Relaxed structures from a DFT study of one Ta atom on free-standing monolayer 1H-NbS2 with one S vacancy in the upper face

They can include metastable forms and reference structures, such as a clean host or a free molecule. Learned potentials proposed many of the starting structures, and made any amorphous part.

A slab (Nb16S31Ta, net moment 2 μB), relaxed in rev-vdW-DF2:
48
Lattice="13.3287 0 0 -6.6643 11.543 0 0 0 17" pbc="T T F"
S 13.275 0.022 6.652
S 9.955 0.006 6.793
S 1.677 2.949 6.802
S 11.627 2.904 6.794
S -4.969 8.635 6.839
S 4.939 8.601 6.802
S -3.307 11.515 6.84
S 6.652 0.002 6.891
S 4.979 2.892 6.921
S 8.3 2.893 6.866
S -0.008 5.788 6.882
S 3.345 5.754 6.939
S 6.641 5.769 6.92
S 9.98 5.766 6.89
S 1.64 8.64 6.884
S -1.679 8.655 6.88
Nb 1.599 0.917 8.225
Nb 6.662 9.683 8.222
Nb 11.629 0.972 8.283
Nb 5.004 0.96 8.448
Nb 8.336 0.991 8.432
Nb -0.026 3.795 8.379
Nb 9.966 3.815 8.432
Nb -1.68 6.74 8.449
Nb 8.327 6.713 8.447
Nb -3.323 9.606 8.443
Nb -0.021 9.613 8.45
Nb 3.356 9.656 8.379
Nb 3.283 3.801 8.478
Nb 6.693 3.822 8.486
Nb 1.644 6.734 8.471
Nb 5.007 6.783 8.478
S 10.075 0.013 9.939
S 11.682 2.797 9.938
S 6.678 0.008 10.001
S 1.549 2.726 9.96
S 4.978 2.878 10.027
S 8.34 2.87 10.038
S -0.015 5.717 9.993
S 9.987 5.741 10.002
S 3.338 5.759 10.029
S 6.652 5.778 10.027
S -1.706 8.67 10.027
S 1.699 8.682 9.991
S 8.264 8.663 10.049
S 5.071 8.824 9.959
S 3.283 0.04 10.052
Ta -5.635 10.937 10.348

A slab (Nb16S31Ta, net moment 2 μB), relaxed in rev-vdW-DF2:
48
Lattice="13.3287 0 0 -6.6643 11.543 0 0 0 17" pbc="T T F"
S 6.664 11.516 6.648
S 3.397 0.007 6.808
S 9.923 0 6.805
S 1.662 2.94 6.848
S -1.668 2.953 6.842
S 5.001 8.645 6.805
S 8.331 8.646 6.811
S 6.664 0.046 6.933
S 4.996 2.898 6.931
S 8.315 2.895 6.919
S -3.339 5.788 6.887
S 0.002 5.788 6.887
S 3.339 5.78 6.893
S 6.655 5.778 6.875
S -1.648 8.661 6.881
S 1.646 8.663 6.891
Nb 1.598 0.942 8.237
Nb 11.724 0.951 8.218
Nb 6.668 9.631 8.299
Nb 0.005 3.877 8.448
Nb 9.972 3.883 8.444
Nb -1.666 6.738 8.449
Nb 8.3 6.737 8.439
Nb 5.016 6.752 8.447
Nb -3.371 9.649 8.383
Nb 3.388 9.638 8.382
Nb 4.951 0.963 8.48
Nb 8.387 0.972 8.476
Nb 3.333 3.88 8.459
Nb 6.664 3.916 8.49
Nb 1.668 6.727 8.455
Nb -0.009 9.636 8.467
S 8.274 8.744 9.94
S 3.153 0.003 9.963
S 6.668 0.034 10.031
S 10.185 0.004 9.958
S 4.987 2.898 10.028
S 8.332 2.897 10.027
S 11.631 2.851 10.044
S -0.002 5.756 10.026
S 3.35 5.802 10.02
S 6.659 5.818 10.045
S 9.978 5.802 10.007
S -1.708 8.688 9.994
S 1.708 8.698 9.986
S 5.059 8.746 9.951
S 1.677 2.834 10.062
Ta -0.026 1.214 10.352

A slab (Nb16S31Ta, net moment 2 μB), relaxed in rev-vdW-DF2:
48
Lattice="13.3287 0 0 -6.6643 11.543 0 0 0 17" pbc="T T F"
Ta 5.122 10.664 6.511
S 9.782 0.092 7.057
S 4.973 8.438 7.052
S -1.667 2.904 7.157
S 1.627 8.637 7.182
S -4.983 8.651 7.155
S 3.389 0.042 7.28
S 6.614 0.038 7.272
S 1.731 2.913 7.277
S 5.002 2.889 7.264
S 8.305 2.928 7.274
S 3.342 5.712 7.274
S 6.686 5.733 7.277
S 0.012 5.76 7.261
S 9.977 5.76 7.251
S -1.671 8.679 7.254
S 0.217 0.125 7.505
Nb 11.531 1.014 8.707
Nb 6.648 9.482 8.707
Nb 3.289 9.596 8.692
Nb 8.278 1.004 8.826
Nb -0.006 3.804 8.798
Nb 10.025 3.826 8.806
Nb -1.681 6.74 8.799
Nb 1.71 6.749 8.804
Nb 5.009 6.68 8.828
Nb 8.322 6.778 8.805
Nb -3.371 9.633 8.802
Nb 0.028 9.648 8.803
Nb 5.009 1.04 8.882
Nb 1.85 1.066 8.908
Nb 3.398 3.82 8.881
Nb 6.616 3.818 8.864
S 0.008 5.769 10.341
S 1.708 8.685 10.338
S 4.999 8.702 10.286
S 3.364 11.527 10.286
S -1.621 2.816 10.352
S 1.653 2.923 10.445
S 8.361 2.894 10.39
S 3.339 5.789 10.401
S 6.686 5.797 10.388
S 9.985 5.765 10.356
S -5.038 8.731 10.357
S -1.662 8.669 10.351
S -3.308 11.513 10.447
S 0.016 11.539 10.403
S 5.021 2.901 10.489

A slab (Nb16S31Ta, net moment 2 μB), relaxed in rev-vdW-DF2:
48
Lattice="13.3287 0 0 -6.6643 11.543 0 0 0 17" pbc="T T F"
S -1.724 3.038 6.738
S 6.666 11.442 6.691
S 6.565 0.009 6.822
S 1.646 2.977 6.795
S 8.277 2.956 6.807
S -3.31 11.474 6.828
S 4.957 2.893 6.874
S 3.297 5.784 6.877
S 6.658 5.787 6.919
S 9.934 5.823 6.881
S -0.015 5.854 6.916
S -1.679 8.671 6.922
S 5 8.648 6.984
S 1.696 8.692 6.983
S 8.23 8.688 6.969
S 3.231 11.488 7.183
Nb 11.863 1.082 8.106
Nb 1.635 1.014 8.206
Nb 8.134 1.057 8.306
Nb 4.938 0.979 8.433
Nb 6.605 3.845 8.447
Nb -0.021 3.889 8.404
Nb 3.305 3.862 8.434
Nb 9.958 3.901 8.403
Nb -1.732 6.745 8.473
Nb 1.699 6.731 8.493
Nb 4.95 6.663 8.476
Nb 8.312 6.759 8.509
Nb -3.385 9.61 8.476
Nb -0.022 9.641 8.479
Nb 3.418 9.467 8.615
Nb 6.609 9.638 8.584
S 3.154 0.034 9.951
S 6.664 0.049 9.996
S 8.341 2.846 9.961
S 1.674 2.882 10.023
S 4.964 2.876 10.005
S 11.624 2.904 10.002
S 6.657 5.722 10.032
S 9.958 5.748 10.042
S -0.029 5.752 10.006
S -1.689 8.673 10.043
S 3.307 5.721 10.057
S 1.642 8.685 10.092
S 8.272 8.713 10.093
S 4.859 11.134 10.1
S 5.032 8.397 10.155
Ta -0.046 1.216 10.309

A slab (Nb16S31Ta, net moment 2 μB), relaxed in rev-vdW-DF2:
48
Lattice="13.3287 0 0 -6.6643 11.543 0 0 0 17" pbc="T T F"
S 1.674 3.278 6.598
S -1.73 3.091 6.723
S -3.168 11.324 6.807
S 6.611 0.017 7.041
S 5.034 2.89 6.991
S 8.298 2.901 7.008
S -0.035 5.938 6.98
S 3.344 5.893 7.019
S 3.139 11.351 7.007
S 6.659 5.781 7.103
S 9.91 5.814 7.08
S -1.7 8.644 7.095
S 1.661 8.703 7.138
S 4.96 8.653 7.197
S 8.2 8.672 7.198
S -6.599 11.532 7.47
Nb 2.057 1.337 7.809
Nb 11.384 1.171 8.061
Nb -0.039 3.947 8.367
Nb 3.36 3.914 8.48
Nb 4.931 0.99 8.573
Nb 8.235 1.011 8.551
Nb 6.645 3.82 8.627
Nb 9.998 3.825 8.564
Nb -1.713 6.713 8.631
Nb 1.657 6.732 8.618
Nb -3.374 9.597 8.644
Nb 4.972 6.686 8.685
Nb 8.304 6.691 8.712
Nb -0.051 9.654 8.657
Nb 3.311 9.562 8.788
Nb 6.528 9.488 8.893
Ta 0.212 0.938 9.779
S 1.637 2.888 9.884
S 2.876 0.111 9.95
S -1.514 2.764 10.018
S 4.934 2.887 10.122
S -0.019 5.694 10.109
S 4.841 11.16 10.123
S 6.612 0.044 10.171
S 8.349 2.827 10.159
S 3.265 5.701 10.173
S 6.654 5.69 10.236
S 9.995 5.689 10.202
S -1.724 8.654 10.208
S 1.614 8.656 10.249
S 8.301 8.658 10.301
S 4.917 8.374 10.402

A slab (Nb16S31Ta, net moment 2 μB), relaxed in rev-vdW-DF2:
48
Lattice="13.3287 0 0 -6.6643 11.543 0 0 0 17" pbc="T T F"
S 8.293 3.255 6.615
S -1.633 3.073 6.729
S -0.188 11.355 6.808
S 3.351 0.008 7.015
S 1.661 2.91 6.979
S 4.926 2.9 6.966
S -3.319 5.921 6.972
S 6.633 5.893 6.997
S -6.508 11.381 7.009
S 0.053 5.824 7.064
S 3.304 5.786 7.091
S -5.024 8.706 7.114
S -1.652 8.652 7.073
S 1.779 8.691 7.189
S 5.008 8.659 7.181
S 9.928 0.004 7.465
Nb 7.929 1.329 7.865
Ta 11.905 1.173 8.092
Nb 9.997 3.936 8.378
Nb 1.761 1.034 8.541
Nb 6.593 3.911 8.457
Nb 5.006 0.999 8.551
Nb -0.011 3.847 8.551
Nb 3.305 3.809 8.609
Nb -1.653 6.733 8.621
Nb 8.32 6.739 8.6
Nb -3.309 9.644 8.636
Nb 0.013 9.61 8.628
Nb 1.66 6.703 8.699
Nb 5 6.687 8.659
Nb 6.663 9.549 8.774
Nb 3.459 9.503 8.891
Nb 9.748 0.954 9.818
S 8.305 2.905 9.898
S 7.034 0.115 9.957
S 11.504 2.777 10.017
S 5.026 2.898 10.105
S 6.708 5.702 10.15
S 9.991 5.698 10.1
S 5.167 11.154 10.105
S 3.354 0.04 10.16
S 1.614 2.837 10.16
S -0.029 5.704 10.191
S 3.315 5.696 10.21
S -4.969 8.653 10.238
S -1.636 8.664 10.2
S 1.671 8.674 10.286
S 5.06 8.366 10.385

A slab (Nb16S31Ta, net moment 2 μB), relaxed in rev-vdW-DF2:
48
Lattice="13.3287 0 0 -6.6643 11.543 0 0 0 17" pbc="T T F"
S -1.633 3.209 6.147
S 8.309 3.23 6.191
S -0.14 11.387 6.339
S 3.366 0.011 6.475
S 4.997 2.936 6.474
S 1.747 2.98 6.456
S -3.304 5.916 6.492
S 6.64 5.89 6.537
S 3.383 5.845 6.638
S 0.104 5.862 6.573
S -4.964 8.641 6.574
S -1.628 8.649 6.571
S 1.823 8.725 6.81
S 4.95 8.709 6.795
S -6.545 11.342 6.951
S 3.334 11.486 7.172
Nb 8.017 1.285 7.454
Ta 11.868 1.389 7.504
Nb 10.028 3.962 7.907
Nb 4.992 1.021 8.032
Nb 1.853 1.12 8.021
Nb 6.642 3.945 8.012
Nb 3.369 3.837 8.121
Nb 0.074 3.897 8.051
Nb -1.617 6.713 8.129
Nb 8.352 6.716 8.14
Nb -3.289 9.642 8.121
Nb -0.01 9.611 8.149
Nb 1.719 6.694 8.243
Nb 5.063 6.718 8.234
Nb 6.783 9.33 8.266
Nb 3.412 9.542 8.658
S 6.885 0.119 9.449
Nb 9.887 1.013 9.464
S 11.676 2.696 9.531
S 8.366 2.89 9.455
S 3.364 0.054 9.646
S 5.069 2.89 9.625
S 10.041 5.68 9.635
S 1.68 2.895 9.672
S -0.001 5.711 9.717
S 6.741 5.697 9.719
S -1.644 8.662 9.705
S 3.384 5.717 9.759
S -4.842 8.614 9.789
S 1.539 8.586 9.871
S 5.222 8.504 9.956
S 3.5 10.769 10.853

A slab (Nb16S31Ta, net moment 2 μB), relaxed in rev-vdW-DF2:
48
Lattice="13.3287 0 0 -6.6643 11.543 0 0 0 17" pbc="T T F"
S -1.646 3.434 6.092
S 8.326 3.001 6.312
S -0.141 11.441 6.44
S -3.34 5.967 6.547
S 1.337 2.509 6.567
S 4.942 2.895 6.578
S 0.139 6.008 6.583
S 3.39 5.817 6.666
S 6.664 5.794 6.659
S -1.701 8.721 6.66
S 8.284 8.729 6.807
S 1.854 8.842 6.841
S -3.483 11.51 6.751
S 5.064 8.751 6.954
S 10.345 0.079 7.132
Ta 12.312 1.596 7.345
Nb 8.152 1.086 7.705
Nb 10.022 3.939 7.898
Nb 4.98 0.987 8.125
Nb 6.728 3.796 8.105
Nb 0.142 4.107 8.073
Nb 3.284 3.824 8.151
Nb 8.36 6.673 8.239
Nb -1.638 6.785 8.178
Nb -0.026 9.622 8.212
Nb 5.046 6.671 8.295
Nb 1.77 6.785 8.261
Nb -3.322 9.626 8.333
Nb 1.755 0.999 8.474
Nb 6.772 9.391 8.578
Nb 3.442 9.575 8.674
S 12.977 0.095 9.247
S -1.561 2.963 9.357
Nb 10.413 0.955 9.452
S 6.777 0.095 9.571
S 8.576 2.681 9.578
S 5.028 2.885 9.667
S -3.259 5.654 9.67
S 1.681 2.999 9.812
S 6.733 5.602 9.771
S 3.371 5.675 9.787
S 0.041 5.841 9.766
S -1.61 8.649 9.821
S 3.44 0.006 9.893
S 1.561 8.621 9.906
S -4.87 8.495 9.986
S 5.109 8.423 10.074
S 3.387 10.802 10.908

A slab (Nb16S31Ta, net moment 2 μB), relaxed in rev-vdW-DF2:
48
Lattice="13.3287 0 0 -6.6643 11.543 0 0 0 17" pbc="T T F"
S 6.664 5.721 6.722
S -4.922 8.64 6.723
S 4.929 8.624 6.691
S 4.972 2.842 6.829
S 3.298 5.723 6.769
S 10.009 5.742 6.84
S -1.669 8.65 6.843
S 1.68 8.66 6.822
S 6.704 0.018 6.854
S 1.515 2.742 6.889
S 8.364 2.853 6.862
S -0.026 5.699 6.873
S 3.159 0.016 6.964
S 10.381 0.069 6.997
S 11.651 2.901 7.021
Ta -0.231 1.015 7.067
Nb 6.651 9.306 8.192
Nb 6.666 3.882 8.348
Nb 5.018 6.664 8.287
Nb 8.281 6.676 8.329
Nb 4.981 0.954 8.416
Nb 8.384 0.966 8.43
Nb 3.319 3.857 8.377
Nb -1.68 6.713 8.42
Nb 1.671 6.691 8.368
Nb -3.32 9.6 8.422
Nb 0.003 9.618 8.39
Nb 3.338 9.6 8.383
Nb 9.909 3.913 8.499
Nb 0 3.923 8.564
Nb 1.883 1.183 8.845
Nb 11.344 1.283 9.048
S 6.619 11.408 9.293
S 6.678 0.013 9.946
S 4.999 2.898 9.921
S 3.374 5.793 9.903
S 6.63 5.765 9.931
S 1.672 8.632 9.927
S 5.001 8.584 9.885
S 8.292 8.607 9.907
S 8.26 2.874 9.99
S 0.02 5.867 10.019
S 9.925 5.862 9.982
S -1.644 8.656 9.967
S -3.221 11.408 10.127
S 1.736 3.09 10.195
S 3.189 11.352 10.178
S -1.71 3.218 10.309

A slab (Nb16S31Ta, net moment 2 μB), relaxed in rev-vdW-DF2:
48
Lattice="13.3287 0 0 -6.6643 11.543 0 0 0 17" pbc="T T F"
S 3.023 11.414 6.693
S -1.573 3.105 6.822
S 4.858 8.496 6.808
S -4.826 8.628 6.874
S 6.551 0.017 7.018
S 8.306 2.951 7.009
S -1.653 8.639 7.034
S 1.594 8.591 6.982
S 3.359 0.057 7.092
S 1.732 2.92 7.114
S 4.988 2.919 7.07
S 3.335 5.725 7.098
S 0.025 5.779 7.074
S 6.653 5.764 7.078
S 9.992 5.753 7.053
S 0.095 0.107 7.707
Nb 11.226 1.077 7.954
Nb 6.582 9.323 8.16
Nb 3.267 9.582 8.437
Nb 8.23 1.005 8.502
Nb 10.019 3.799 8.569
Nb 0.02 3.851 8.616
Nb -1.663 6.731 8.61
Nb 1.705 6.75 8.633
Nb 4.984 6.74 8.624
Nb 8.329 6.75 8.584
Nb -3.309 9.618 8.578
Nb 0.012 9.641 8.581
Nb 5.024 1.032 8.672
Nb 6.637 3.829 8.653
Nb 3.403 3.865 8.714
Nb 1.932 1.13 8.804
Ta 5.67 11.238 9.935
S 9.977 0.002 9.981
S 11.793 2.521 10.004
S 8.232 8.797 10.037
S 8.376 2.872 10.139
S 10.001 5.728 10.145
S 1.715 8.715 10.128
S 5.047 8.862 10.113
S 6.696 0.004 10.161
S 0.004 5.756 10.177
S 3.358 5.825 10.232
S 6.69 5.816 10.171
S -1.66 8.663 10.157
S 5.041 2.911 10.279
S 1.659 2.961 10.307
S -3.28 11.485 10.275

A slab (Nb16S31Ta, net moment 2 μB), relaxed in rev-vdW-DF2:
48
Lattice="13.3287 0 0 -6.6643 11.543 0 0 0 17" pbc="T T F"
S 8.214 2.828 6.144
S 1.812 3.013 6.069
S -3.377 5.894 6.078
S -3.267 11.523 6.077
S 6.664 0.006 6.227
S 0.063 5.871 6.162
S -1.659 8.696 6.189
S 8.288 8.694 6.199
S 5.066 2.963 6.256
S 6.629 5.795 6.298
S 3.434 5.851 6.295
S 1.735 8.708 6.337
S 4.952 8.712 6.324
S 10.067 0.089 6.588
S -1.597 2.891 6.768
Nb 9.778 3.968 7.513
Nb 1.961 1.134 7.586
Nb 0.277 4.014 7.696
Nb -1.685 6.756 7.711
Nb -3.37 9.639 7.741
Nb 4.975 1.007 7.761
Nb 3.408 3.882 7.811
Nb 6.715 3.877 7.838
Nb 1.731 6.734 7.828
Nb 8.316 6.746 7.793
Nb 6.64 9.41 7.816
Nb -0.046 9.631 7.804
Nb 8.202 0.927 7.871
Nb 5.031 6.774 7.93
Nb 3.271 9.632 8.015
S 13.147 0.224 8.178
Nb 10.919 1.365 8.556
S 3.27 0.03 9.297
S 1.684 2.892 9.313
S -3.294 5.73 9.251
S -0.057 5.754 9.323
S -1.72 8.647 9.312
S 6.53 0.006 9.384
S 8.751 2.816 9.41
S 5.059 2.891 9.371
S 6.749 5.739 9.418
S 3.354 5.761 9.431
S 1.561 8.586 9.426
S -4.972 8.683 9.387
S 5.026 8.636 9.61
S 2.885 11.245 9.891
Ta 5.242 11.058 10.118
S 12.087 1.65 10.931

A slab (Nb16S31Ta, net moment 2 μB), relaxed in rev-vdW-DF2:
48
Lattice="13.3287 0 0 -6.6643 11.543 0 0 0 17" pbc="T T F"
S 5.236 8.544 6.046
S 1.392 8.413 6.114
S 8.129 2.7 6.228
S 6.652 5.741 6.292
S -3.257 5.804 6.253
S -4.883 8.584 6.274
S 4.901 2.843 6.378
S 3.345 5.714 6.381
S -1.708 8.561 6.374
S -3.326 11.519 6.416
S -0.004 11.498 6.4
S 3.26 11.529 6.482
S -0.082 5.434 6.647
S 1.516 2.82 6.684
Nb 3.321 9.273 7.193
Nb 9.698 3.87 7.54
S 11.668 2.384 7.638
Nb 6.573 3.845 7.867
Nb 1.666 6.648 7.916
Nb 8.3 6.658 7.867
Nb 5.064 6.765 7.881
Nb 6.867 9.384 7.852
Nb -0.061 9.559 7.877
Nb 5.027 0.941 7.98
Nb 3.357 3.863 8.022
Nb -1.685 6.685 8.014
Nb -3.296 9.567 7.97
Nb 8.242 0.946 8.06
Nb 1.96 0.966 8.122
Ta 11.169 0.072 8.553
Nb 0.139 3.833 8.602
S 1.793 8.731 9.206
S 4.784 9.061 9.206
S -6.552 11.446 9.176
S 8.202 2.987 9.44
S 10.039 5.474 9.449
S 5.043 2.896 9.53
S 6.646 5.793 9.465
S 3.411 5.863 9.491
S 8.335 8.515 9.508
S -1.644 8.616 9.54
S -0.003 11.441 9.544
S -3.186 11.46 9.639
S 0.055 5.984 9.701
S 1.959 2.802 9.805
Nb 10.626 2.766 9.851
S 9.752 0.507 10.329
S -0.772 3.229 10.954

A slab (Nb16S31Ta, net moment 2 μB), relaxed in rev-vdW-DF2:
48
Lattice="13.3287 0 0 -6.6643 11.543 0 0 0 17" pbc="T T F"
S 8.046 2.706 6.111
S -3.267 5.98 6.296
S 3.299 11.366 6.317
S 6.605 5.776 6.405
S -0.074 11.429 6.449
S 4.859 2.825 6.471
S 4.97 8.594 6.508
S 8.308 8.682 6.531
S 3.275 5.707 6.593
S -1.655 8.633 6.577
S 1.667 8.554 6.579
S -3.416 11.491 6.607
S 1.537 2.814 6.814
S 0.03 5.6 6.797
S -1.599 2.924 7.202
Nb 9.551 3.948 7.378
Ta 11.562 0.62 7.825
Nb 8.288 0.877 7.877
Nb 6.557 3.83 7.916
Nb 8.276 6.657 7.99
Nb 5.025 0.94 8.07
Nb -1.653 6.729 8.136
Nb 5.023 6.675 8.087
Nb 6.612 9.355 8.143
Nb 0.04 9.598 8.112
Nb 3.343 9.56 8.097
Nb 3.36 3.808 8.172
Nb 1.736 6.713 8.228
Nb -3.342 9.565 8.161
Nb 1.964 1.002 8.363
Nb 0.121 3.838 8.67
S -6.621 11.488 9.231
S 8.302 2.864 9.367
S 10.03 5.452 9.411
Nb 10.699 2.583 9.504
S 6.759 0.029 9.589
S 10.043 0.145 9.622
S 5.106 2.855 9.629
S 6.693 5.671 9.578
S 3.409 5.735 9.724
S 8.351 8.498 9.677
S -1.633 8.617 9.697
S 4.978 8.552 9.714
S 1.709 8.688 9.715
S -3.141 11.453 9.81
S 0.009 5.939 9.864
S 1.962 2.83 9.97
S -0.91 3.181 10.889

A slab (Nb16S31Ta, net moment 2 μB), relaxed in rev-vdW-DF2:
48
Lattice="13.3287 0 0 -6.6643 11.543 0 0 0 17" pbc="T T F"
Ta -5.136 10.66 6.511
S 3.539 0.083 7.054
S 8.361 8.436 7.054
S 1.66 2.902 7.156
S 3.35 5.761 7.25
S -1.631 8.637 7.179
S 4.981 8.654 7.156
S 6.713 0.039 7.271
S 9.939 0.043 7.28
S 5.022 2.925 7.273
S 8.327 2.887 7.263
S 11.596 2.914 7.28
S 6.642 5.731 7.273
S 9.987 5.71 7.271
S -0.016 5.757 7.255
S 1.671 8.679 7.256
S 13.106 0.128 7.511
Nb 1.794 1.011 8.707
Nb 6.685 9.483 8.707
Nb -3.291 9.595 8.694
Nb 5.044 0.996 8.824
Nb 0.006 3.806 8.799
Nb 3.299 3.821 8.802
Nb 1.664 6.734 8.796
Nb 8.323 6.676 8.824
Nb -1.711 6.751 8.802
Nb 5.004 6.774 8.802
Nb -0.038 9.648 8.802
Nb 3.371 9.635 8.799
Nb 8.317 1.042 8.881
Nb 11.473 1.071 8.914
Nb 6.706 3.824 8.863
Nb 9.92 3.818 8.881
S -0.013 5.768 10.344
S 3.345 5.764 10.349
S -5.001 8.697 10.287
S -1.71 8.682 10.342
S 1.662 8.669 10.344
S -3.369 11.525 10.287
S 1.622 2.818 10.351
S -1.656 2.927 10.448
S 4.966 2.892 10.387
S -3.34 5.792 10.401
S 6.643 5.795 10.387
S 5.035 8.729 10.351
S -0.021 11.539 10.401
S 3.302 11.513 10.448
S 8.305 2.9 10.489

A slab (Nb16S31Ta, net moment 2 μB), relaxed in rev-vdW-DF2:
48
Lattice="13.3287 0 0 -6.6643 11.543 0 0 0 17" pbc="T T F"
Ta -0.019 1.767 6.51
S 1.835 3.007 7.051
S 11.467 3.016 7.058
S -0.011 5.804 7.183
S -3.326 11.522 7.154
S 3.307 11.524 7.157
S 6.656 0.012 7.251
S 5.034 2.876 7.278
S 8.273 2.877 7.275
S 3.379 5.782 7.275
S 6.655 5.757 7.266
S 9.929 5.786 7.273
S -1.696 8.639 7.255
S 1.673 8.642 7.262
S 4.999 8.577 7.278
S 8.313 8.577 7.281
S 6.655 11.282 7.498
Nb 1.766 1.032 8.705
Nb 11.544 1.038 8.706
Nb -0.01 3.886 8.693
Nb 4.947 0.938 8.805
Nb 8.355 0.938 8.807
Nb 3.375 3.854 8.829
Nb 9.925 3.862 8.827
Nb -1.686 6.684 8.805
Nb 1.665 6.677 8.805
Nb -3.373 9.635 8.802
Nb -0.021 9.617 8.8
Nb 3.358 9.635 8.799
Nb 6.657 3.894 8.866
Nb 5.046 6.68 8.882
Nb 8.259 6.675 8.883
Nb 6.657 9.401 8.907
S -1.645 2.855 10.286
S 1.619 2.85 10.286
S -0.012 5.71 10.339
S 1.663 8.641 10.342
S 6.655 0.003 10.356
S 4.978 2.844 10.389
S 8.33 2.845 10.392
S 3.311 5.746 10.403
S 10 5.749 10.404
S -4.97 8.643 10.447
S -1.684 8.638 10.352
S 4.951 8.64 10.446
S -3.425 11.53 10.356
S 3.407 11.528 10.352
S 6.654 5.734 10.49

A slab (Nb16S31Ta, net moment 2 μB), relaxed in rev-vdW-DF2:
48
Lattice="13.3287 0 0 -6.6643 11.543 0 0 0 17" pbc="T T F"
S -3.174 11.281 6.539
S 1.579 3.242 6.566
S 8.359 3.249 6.565
S -0.149 11.296 6.578
S 4.97 2.954 6.757
S -3.323 5.882 6.909
S -0.042 5.897 6.907
S 3.321 5.874 6.928
S 6.628 5.882 6.916
S -1.668 8.582 6.901
S 1.797 8.696 7.098
S 8.176 8.694 7.078
S 4.984 8.727 7.208
S -6.577 11.47 7.342
S 3.223 11.462 7.383
S 11.625 2.297 7.513
Nb 2.075 1.23 7.625
Nb 7.935 1.253 7.674
Nb 4.985 1.004 8.241
Nb 3.299 3.882 8.374
Nb 6.644 3.907 8.362
Nb 10.036 4.047 8.445
Nb -0.086 4.072 8.439
Nb -3.312 9.577 8.419
Nb -0.039 9.591 8.442
Nb 8.295 6.715 8.545
Nb -1.687 6.736 8.554
Nb 1.671 6.714 8.558
Nb 4.981 6.679 8.593
Nb 3.388 9.518 8.909
Nb 6.585 9.514 8.89
Ta -0.311 1.201 9.298
Nb 10.231 1.179 9.374
S 3.2 0.086 9.698
S 6.78 0.099 9.727
S 1.554 2.66 9.737
S 8.382 2.707 9.763
S 4.987 2.835 9.879
S 3.276 5.637 10.084
S 6.687 5.641 10.077
S 0.009 5.776 10.119
S 9.953 5.773 10.113
S -1.685 8.729 10.057
S -4.935 8.676 10.183
S 1.579 8.682 10.201
S -1.682 3.065 10.307
S 4.986 8.245 10.377
S 5.067 11.069 10.461

A slab (Nb16S31Ta, net moment 2 μB), relaxed in rev-vdW-DF2:
48
Lattice="13.3287 0 0 -6.6643 11.543 0 0 0 17" pbc="T T F"
S 8.343 3.229 6.112
S -1.528 3.006 6.319
S -0.149 11.388 6.295
S 4.965 2.94 6.405
S -3.271 5.898 6.449
S 3.302 0.011 6.53
S 1.709 2.945 6.509
S 6.647 5.928 6.471
S 0.091 5.827 6.579
S 3.361 5.858 6.594
S -1.638 8.664 6.577
S -4.995 8.762 6.608
S 1.829 8.721 6.796
S 4.996 8.811 6.815
S 3.33 11.47 7.198
Nb 8.019 1.303 7.377
Ta 11.909 1.22 7.825
Nb 10.052 3.932 7.877
Nb 6.626 3.956 7.916
Nb 5.037 1.053 7.99
Nb 1.871 1.143 8.143
Nb 0.059 3.872 8.097
Nb 3.396 3.861 8.087
Nb -1.627 6.714 8.112
Nb 8.364 6.728 8.07
Nb 0.011 9.616 8.136
Nb 1.72 6.688 8.228
Nb 5.047 6.736 8.172
Nb -3.288 9.659 8.161
Nb 6.779 9.348 8.366
Nb 3.401 9.525 8.667
S -6.591 11.539 9.236
S 6.958 0.136 9.41
S 8.337 2.925 9.366
Nb 9.78 0.992 9.5
S 11.563 2.779 9.619
S 5.101 2.916 9.578
S 6.747 5.7 9.628
S 10.02 5.68 9.589
S 3.483 0.066 9.678
S 1.748 2.961 9.714
S -0.004 5.724 9.714
S 3.403 5.727 9.725
S -1.612 8.653 9.697
S -4.823 8.543 9.81
S 1.527 8.571 9.864
S 5.193 8.436 9.971
S 3.451 10.747 10.888

A slab (Nb16S31Ta, net moment 2 μB), relaxed in rev-vdW-DF2:
48
Lattice="13.3287 0 0 -6.6643 11.543 0 0 0 17" pbc="T T F"
S 7.994 2.726 6.614
S 3.185 11.404 6.724
S -3.26 6.017 6.809
S 4.88 2.844 6.998
S 6.618 5.818 6.966
S 4.979 8.639 6.979
S 8.337 8.628 7.014
S -0.123 11.444 6.97
S -6.441 11.48 7.013
S 3.309 5.779 7.094
S -1.653 8.636 7.073
S 1.65 8.57 7.063
S -3.382 11.529 7.114
S 1.677 2.87 7.186
S 0.031 5.642 7.193
S 11.63 2.939 7.466
Nb 9.481 4 7.868
Ta 11.597 0.641 8.082
Nb 8.254 0.906 8.374
Nb 6.578 3.869 8.458
Nb 6.655 9.491 8.54
Nb 3.326 9.615 8.549
Nb 4.992 0.961 8.6
Nb -1.648 6.714 8.629
Nb 8.305 6.7 8.551
Nb 5.024 6.767 8.612
Nb -3.337 9.577 8.638
Nb 0.008 9.595 8.62
Nb 3.383 3.861 8.664
Nb 1.691 6.742 8.702
Nb 1.737 0.99 8.776
Nb 0.167 3.779 8.899
Nb 10.716 2.608 9.815
S 8.305 2.885 9.899
S 10.013 0.18 10.008
S 10.084 5.386 9.957
S 6.729 0.03 10.098
S -0.407 1.456 10.099
S 6.672 5.732 10.107
S 5.087 2.873 10.153
S 3.393 5.816 10.214
S -1.653 8.617 10.2
S 8.311 8.609 10.161
S 1.713 8.706 10.192
S 5.017 8.722 10.16
S -3.305 11.509 10.24
S -0.01 5.746 10.289
S 1.954 2.965 10.386
